Relaxed surfaces of Lu2NiSi6 (C2/m)

Miller indices refer to the conventional cell with roughly a = 7.6 Å, b = 7.7 Å, c = 10.3 Å, beta = 100.5°. A slab's termination, or an adsorbate's site, needn't be the most stable one. Unless it was free, the lattice is the bulk crystal's, which may come from another functional.

A (11-1) slab (12 Lu, 6 Ni and 36 Si atoms), relaxed in r2SCAN with the first 18 atoms held:
54
Lattice="5.3807 0 0 -1.3809 11.0345 0 0 0 28.6487" pbc="T T F"
Si 2.004 0.049 12.627
Si 1.863 7.644 12.646
Si -0.601 7.649 12.65
Lu 0.643 2.785 12.995
Lu 3.306 10.218 12.959
Si 3.326 1.92 13.326
Si 2.087 5.359 13.307
Si 4.55 5.355 13.303
Si -0.629 8.547 14.943
Si 1.836 8.548 14.939
Ni 0.617 4.923 15.042
Si 4.659 1.107 15.09
Lu 1.971 0.168 15.463
Lu 3.31 3.769 15.497
Si 0.622 2.83 15.87
Ni 3.282 10.048 15.918
Si 2.064 6.424 16.021
Si 4.528 6.425 16.017
Si 0.603 9.177 7.523
Si -0.581 5.698 7.729
Si 1.859 5.698 7.735
Lu 0.707 0.802 7.998
Lu 3.346 8.208 7.966
Si 2.017 10.886 8.187
Si 2.059 3.392 8.289
Si 4.613 3.415 8.324
Si -0.575 6.586 9.984
Si 1.868 6.573 9.99
Si 3.324 10.174 10.049
Ni 0.644 2.956 10.128
Lu 3.34 1.808 10.396
Lu 0.652 9.239 10.433
Si 0.662 0.851 10.857
Ni 3.327 8.097 10.909
Si 2.115 4.437 11.01
Si 4.553 4.446 11.004
Si 1.966 2.054 17.632
Si -0.651 9.604 17.675
Si 1.816 9.595 17.671
Lu 4.638 1.174 17.982
Lu 0.582 4.758 17.998
Si -0.881 7.303 18.318
Si 2.052 7.31 18.319
Si 3.276 3.912 18.373
Si -0.654 10.538 19.967
Si 1.76 10.541 19.956
Ni 0.584 6.821 20.06
Si 4.577 3.188 20.329
Lu 1.889 2.192 20.45
Lu 3.295 5.783 20.504
Ni 4.614 1.029 20.57
Si -0.901 8.356 20.748
Si 2.073 8.356 20.734
Si 0.728 4.754 20.963

A (111) slab (12 Lu, 6 Ni and 36 Si atoms), relaxed in r2SCAN:
54
Lattice="5.3807 0 0 -1.2809 12.2748 0 0 0 27.6367" pbc="T T F"
Lu 4.799 0.566 7.938
Si 0.603 3.14 7.869
Si -0.542 9.104 7.864
Si 1.987 9.098 7.853
Si 2.105 1.367 8.205
Lu 3.395 4.037 8.552
Si 2.168 6.807 8.634
Si 4.654 6.808 8.629
Ni 0.719 5.106 9.117
Ni 3.412 10.165 9.371
Lu 0.73 11.243 9.97
Si 3.374 1.734 10.243
Si -0.49 8.611 10.288
Si 1.932 8.605 10.283
Si 3.428 12.086 10.572
Lu 0.699 2.536 10.732
Si 2.15 5.13 10.972
Si 4.648 5.129 10.967
Si -0.55 7.142 12.237
Si 1.947 7.148 12.238
Si 0.692 0.17 12.432
Lu 3.417 9.807 12.432
Si 0.738 10.544 12.824
Lu 3.367 1.006 13.012
Si 2.149 3.752 13.047
Si 4.594 3.75 13.04
Ni 0.669 2.08 13.629
Ni 3.381 7.248 14.008
Si -0.545 5.577 14.597
Si 1.901 5.575 14.589
Lu 0.682 8.321 14.625
Si 2.031 11.058 14.813
Si 3.357 9.157 15.205
Lu -0.648 11.795 15.204
Si 2.103 2.179 15.399
Si 4.6 2.185 15.4
Si 1.9 4.197 16.665
Si 4.782 4.199 16.669
Lu 3.351 6.791 16.905
Si -0.659 9.516 17.064
Si 4.539 0.717 17.349
Si 2.118 0.722 17.353
Si 0.676 7.594 17.394
Lu 2.039 10.359 17.667
Ni -0.643 11.437 18.266
Ni 3.331 4.221 18.52
Si 1.881 2.52 19.002
Si 4.777 2.52 19.007
Lu 0.655 5.291 19.084
Si 1.945 7.96 19.432
Lu -0.75 8.762 19.699
Si 2.063 0.229 19.784
Si 4.592 0.223 19.772
Si 3.447 6.188 19.768

A (001) slab (8 Lu, 4 Ni and 24 Si atoms), relaxed in r2SCAN:
36
Lattice="5.3807 0 0 -0.05 5.3804 0 0 0 33.4109" pbc="T T F"
Si 3.239 0.847 7.584
Si 0.817 3.247 7.584
Si 3.175 3.204 7.66
Si 0.9 0.909 7.798
Ni 4.691 4.734 8.418
Lu 4.678 2.037 9.943
Lu 1.993 4.696 9.943
Si 1.995 2.014 10.829
Si 4.662 4.706 10.862
Si 0.667 0.674 12.233
Si 3.337 3.368 12.313
Lu 3.357 0.667 13.23
Lu 0.636 3.363 13.23
Ni 0.662 0.668 14.489
Si 2.113 2.132 15.515
Si 4.574 2.131 15.52
Si 2.089 4.594 15.52
Si 4.545 4.588 15.522
Si 1.887 1.905 17.896
Si 4.807 1.906 17.891
Si 1.861 4.824 17.891
Si 4.785 4.83 17.889
Ni 3.338 3.369 18.922
Lu 3.364 0.674 20.181
Lu 0.643 3.37 20.181
Si 0.663 0.669 21.098
Si 3.333 3.364 21.178
Si 4.669 4.712 22.549
Si 2.005 2.023 22.582
Lu 4.703 2 23.468
Lu 1.957 4.721 23.468
Ni 4.64 4.683 24.993
Si 3.1 3.129 25.613
Si 0.825 0.833 25.75
Si 3.183 0.79 25.827
Si 0.761 3.19 25.827

A (110) slab (8 Lu, 4 Ni and 24 Si atoms), relaxed in r2SCAN with the first 14 atoms held:
36
Lattice="5.3807 0 0 -1.3309 10.357 0 0 0 25.1952" pbc="T T F"
Si -0.501 7.038 10.599
Si 1.963 7.036 10.594
Si 0.722 1.263 11.088
Lu 3.41 2.265 11.216
Ni 0.717 3.496 11.376
Lu 3.406 9.138 12.112
Si 0.723 10.056 12.24
Si 2.164 4.336 12.958
Si 4.628 4.339 12.955
Si -0.529 6.716 13.041
Si 1.936 6.719 13.038
Si 3.376 0.999 13.756
Lu 0.693 1.916 13.885
Ni 3.382 7.559 14.62
Si 4.618 4.839 7.646
Si 2.179 4.88 7.645
Si -0.472 7.156 8.031
Si 1.94 7.192 8.01
Si 3.39 1.676 8.375
Lu 0.741 2.633 8.573
Ni 3.436 8.272 9.304
Si 4.763 0.172 9.443
Lu 0.768 9.499 9.366
Si 2.203 4.72 10.078
Si 4.639 4.724 10.075
Lu 0.686 8.74 14.802
Si 3.403 9.793 14.92
Si 2.135 4.022 15.401
Si 4.536 3.978 15.392
Si -0.522 6.292 15.79
Si 1.931 6.319 15.946
Ni 0.643 2.645 16.35
Lu 3.274 1.461 16.542
Si 0.584 0.491 16.721
Lu 3.321 8.38 17.379
Si 0.694 9.331 17.681

A (44-1) slab (32 Lu, 16 Ni and 96 Si atoms), relaxed in r2SCAN:
144
Lattice="5.3807 0 0 0.0073 41.0779 0 0 0 24.887" pbc="T T F"
Si 0.551 30.241 7.527
Si 0.594 0.594 7.613
Si 0.62 21.175 7.648
Si 0.717 9.623 7.72
Lu 3.352 22.159 7.781
Lu 3.326 29.123 7.783
Lu 3.358 1.677 7.852
Lu 3.397 8.658 7.867
Si 0.786 37.384 7.867
Si 3.227 37.401 7.875
Si 3.224 13.942 7.987
Si 0.788 13.988 7.952
Ni 0.648 28.068 8.001
Si 0.528 35.054 7.999
Si 3.486 35.057 7.997
Ni 0.69 2.771 8.068
Si 0.54 16.312 8.088
Si 3.502 16.286 8.099
Si 2.034 31.512 8.783
Si 2.036 19.831 8.875
Si 4.714 24.412 8.922
Lu 4.723 32.528 8.929
Si 2.048 40.361 8.91
Si 1.965 6.403 9.038
Si 4.757 6.396 9.048
Si 2.071 11.026 8.991
Lu 4.74 18.828 9.024
Si 1.912 24.424 8.97
Lu 4.77 11.884 9.15
Ni 2.033 17.595 9.145
Si 2.108 26.8 9.125
Si 4.551 26.787 9.112
Ni 2.013 33.753 9.051
Lu 4.728 39.478 9.056
Si 2.148 4.019 9.213
Si 4.584 4.018 9.199
Si 0.756 37.114 10.294
Si 3.219 37.123 10.291
Lu 0.634 1.685 10.442
Si 0.798 14.23 10.386
Si 3.254 14.235 10.398
Si 3.295 21.116 10.428
Lu 0.632 22.191 10.376
Lu 0.619 29.147 10.359
Si 3.298 30.168 10.362
Si 3.302 0.692 10.458
Lu 0.666 8.611 10.46
Si 3.315 9.666 10.515
Ni 3.309 23.343 10.481
Ni 3.347 7.45 10.591
Si 0.553 16.598 10.649
Si 3.506 16.611 10.647
Si 0.514 34.75 10.55
Si 3.466 34.751 10.551
Si 4.552 3.971 11.649
Si 2.065 26.837 11.578
Si 4.523 26.835 11.558
Si 2.098 3.972 11.664
Si 4.663 31.585 11.657
Lu 1.975 32.467 11.664
Lu 1.987 39.408 11.701
Si 4.696 40.407 11.736
Si 4.729 10.94 11.837
Lu 2.017 11.946 11.817
Lu 1.997 18.881 11.767
Si 4.7 19.771 11.753
Si 1.834 24.477 11.756
Si 4.767 24.472 11.755
Ni 4.674 38.16 11.758
Si 1.87 6.328 11.858
Si 4.809 6.328 11.854
Ni 4.706 13.19 11.853
Ni 0.582 27.89 13.034
Si 0.479 34.752 13.033
Si 3.418 34.752 13.029
Ni 0.614 2.92 13.129
Si 0.521 16.608 13.132
Si 3.454 16.603 13.131
Si 0.588 21.309 13.134
Lu 3.291 22.198 13.12
Lu 3.271 29.134 13.07
Si 0.559 30.14 13.05
Si 0.592 0.673 13.151
Lu 3.301 1.672 13.186
Lu 3.313 8.613 13.223
Si 0.625 9.495 13.23
Si 0.736 37.109 13.238
Si 3.19 37.108 13.223
Si 0.765 14.244 13.329
Si 3.223 14.243 13.309
Si 1.782 24.469 14.24
Si 4.735 24.482 14.238
Si 1.822 6.329 14.336
Si 4.774 6.33 14.337
Ni 1.941 33.63 14.296
Ni 1.979 17.737 14.406
Si 1.973 31.414 14.372
Lu 4.622 32.468 14.427
Lu 4.654 39.394 14.445
Si 1.985 40.388 14.429
Si 1.99 10.912 14.525
Lu 4.669 11.933 14.528
Lu 4.656 18.889 14.511
Si 1.993 19.963 14.459
Si 2.034 26.845 14.489
Si 4.49 26.85 14.501
Si 2.069 3.957 14.596
Si 4.532 3.966 14.593
Ni 3.254 23.485 15.742
Lu 0.518 29.196 15.737
Si 0.704 37.062 15.688
Si 3.14 37.061 15.674
Lu 0.56 1.602 15.831
Ni 3.275 7.327 15.836
Si 0.737 14.293 15.775
Si 3.18 14.28 15.762
Si 0.531 34.683 15.839
Si 3.323 34.677 15.849
Si 3.376 16.656 15.917
Lu 0.548 22.252 15.863
Si 3.217 30.054 15.896
Si 3.24 0.719 15.977
Lu 0.565 8.552 15.958
Si 0.574 16.668 15.965
Si 3.252 21.249 16.012
Si 3.254 9.568 16.104
Si 1.786 24.794 16.788
Si 4.748 24.768 16.799
Ni 4.598 38.308 16.819
Si 1.802 6.023 16.89
Si 4.76 6.026 16.888
Ni 4.639 13.012 16.886
Si 2.064 27.138 16.9
Si 4.5 27.091 16.935
Si 2.061 3.679 17.012
Si 4.502 3.696 17.02
Lu 1.891 32.422 17.02
Lu 1.93 39.403 17.035
Lu 1.962 11.957 17.104
Lu 1.936 18.921 17.106
Si 4.668 19.905 17.239
Si 4.57 31.457 17.167
Si 4.694 40.485 17.274
Si 4.737 10.839 17.36

A (40-1) slab (24 Lu, 12 Ni and 72 Si atoms), relaxed in r2SCAN:
108
Lattice="7.6447 0 0 -3.8223 20.539 0 0 0 25.033" pbc="T T F"
Si 0 0.434 7.623
Si 3.822 0.396 7.642
Si 3.822 9.81 7.612
Si 0 9.978 7.677
Si 1.82 3.974 7.836
Si 5.825 3.974 7.836
Lu -1.942 12.047 7.785
Lu 1.942 12.047 7.785
Lu -1.891 18.782 7.794
Lu 1.891 18.782 7.795
Ni 0 2.717 7.925
Si 2.017 6.285 7.872
Si 5.627 6.285 7.872
Ni 3.822 7.564 7.939
Si 3.822 14.252 7.859
Si -0.001 16.576 7.858
Si 0 14.194 8.03
Si 3.822 16.633 8.064
Si 3.823 3.983 9.34
Si 0 6.31 9.362
Lu 1.947 1.591 9.521
Lu 5.698 1.591 9.521
Lu 1.84 8.701 9.51
Lu 5.805 8.702 9.51
Si 3.822 10.946 9.651
Si 0 11.139 9.707
Si -1.788 14.231 9.711
Si 1.789 14.231 9.711
Si -2.019 16.569 9.712
Si 2.018 16.569 9.713
Si 0 19.824 9.663
Si 3.823 19.785 9.683
Si 0 3.946 9.798
Si 3.822 6.341 9.818
Ni 3.823 13.154 9.887
Ni 0 17.632 9.913
Ni 3.823 2.885 11.41
Ni 0 7.405 11.431
Si 3.822 0.638 11.544
Si 0 0.711 11.543
Si 1.78 3.955 11.478
Si 5.865 3.955 11.479
Si 2.035 6.318 11.485
Si 5.61 6.318 11.485
Si 0 9.65 11.533
Si 3.823 9.564 11.549
Si 0 14.214 11.517
Si 3.822 16.598 11.528
Lu -1.914 11.973 11.635
Lu 1.914 11.974 11.635
Lu -1.927 18.837 11.626
Lu 1.926 18.838 11.626
Si 3.822 14.238 11.862
Si 0 16.567 11.883
Si 0 3.975 13.15
Si 3.822 6.304 13.171
Lu 1.927 1.704 13.407
Lu 5.719 1.704 13.407
Lu 1.914 8.568 13.398
Lu 5.73 8.568 13.398
Si 3.823 3.944 13.505
Si 0 6.328 13.516
Si 0 10.892 13.5
Si 3.822 10.978 13.484
Si -2.035 14.224 13.548
Si 2.035 14.224 13.548
Si 0 19.831 13.49
Si 3.822 19.904 13.489
Ni 0 13.137 13.602
Si -1.78 16.587 13.555
Si 1.78 16.587 13.554
Ni 3.822 17.657 13.623
Ni 0 2.91 15.12
Ni 3.822 7.388 15.146
Si 3.823 14.201 15.215
Si 0 16.596 15.235
Si 3.822 0.756 15.35
Si 2.019 3.973 15.321
Si 5.626 3.973 15.32
Si 1.788 6.311 15.322
Si 5.856 6.311 15.322
Si 0 9.403 15.326
Si 0 0.718 15.37
Si 3.823 9.596 15.382
Lu -1.84 11.841 15.523
Lu 1.84 11.84 15.523
Lu -1.947 18.951 15.512
Lu 1.946 18.951 15.512
Si 0 14.232 15.671
Si 3.822 16.559 15.693
Si 3.823 3.909 16.969
Si 0 6.348 17.003
Ni 3.822 12.978 17.094
Ni 0 17.825 17.108
Lu 1.891 1.76 17.239
Lu 5.754 1.76 17.238
Si 0.001 3.966 17.175
Si 3.822 6.29 17.174
Lu 1.942 8.495 17.248
Lu 5.703 8.495 17.248
Si -2.017 14.257 17.161
Si 2.018 14.257 17.161
Si -1.82 16.568 17.197
Si 1.819 16.568 17.197
Si 0 10.564 17.356
Si 3.823 10.732 17.421
Si 0 20.107 17.41
Si 3.822 20.146 17.39
